Relaxed crystal structures

SrPdP (P-6m2), relaxed in r2SCAN:
{"group": "P-6m2", "cell": {"a": 4.133, "c": 4.472}, "sites": [["Sr", "1a", 0, 0, 0], ["Pd", "1d", "1/3", "2/3", 0.5], ["P", "1f", "2/3", "1/3", 0.5]]}

NaRhP (P4/nmm), relaxed in r2SCAN:
{"group": "P4/nmm", "origin": 2, "cell": {"a": 3.935, "c": 6.785}, "sites": [["Na", "2c", 0.25, 0.25, 0.6458], ["Rh", "2a", 0.75, 0.25, 0], ["P", "2c", 0.25, 0.25, 0.194]]}

LiCoP (P4/nmm), relaxed in r2SCAN:
{"group": "P4/nmm", "origin": 2, "cell": {"a": 3.694, "c": 5.747}, "sites": [["Li", "2c", 0.25, 0.25, 0.658], ["Co", "2a", 0.75, 0.25, 0], ["P", "2c", 0.25, 0.25, 0.2073]]}

LiCoP (P4/nmm), relaxed in PBE:
{"group": "P4/nmm", "origin": 2, "cell": {"a": 3.679, "c": 5.824}, "sites": [["Li", "2c", 0.25, 0.25, 0.6572], ["Co", "2a", 0.75, 0.25, 0], ["P", "2c", 0.25, 0.25, 0.2138]]}

CsPtP (P-6m2), relaxed in r2SCAN:
{"group": "P-6m2", "cell": {"a": 3.984, "c": 5.982}, "sites": [["Cs", "1a", 0, 0, 0], ["Pt", "1d", "1/3", "2/3", 0.5], ["P", "1f", "2/3", "1/3", 0.5]]}

SrPdP (P63/mmc), relaxed in r2SCAN:
{"group": "P6_3/mmc", "cell": {"a": 4.135, "c": 8.932}, "sites": [["Sr", "2a", 0, 0, 0], ["Pd", "2c", "1/3", "2/3", 0.25], ["P", "2d", "1/3", "2/3", 0.75]]}

KCuP (P-6m2), relaxed in r2SCAN:
{"group": "P-6m2", "cell": {"a": 3.877, "c": 5.194}, "sites": [["K", "1a", 0, 0, 0], ["Cu", "1d", "1/3", "2/3", 0.5], ["P", "1f", "2/3", "1/3", 0.5]]}

KCuP (P-6m2), relaxed in PBE:
{"group": "P-6m2", "cell": {"a": 3.915, "c": 5.243}, "sites": [["K", "1a", 0, 0, 0], ["Cu", "1d", "1/3", "2/3", 0.5], ["P", "1f", "2/3", "1/3", 0.5]]}
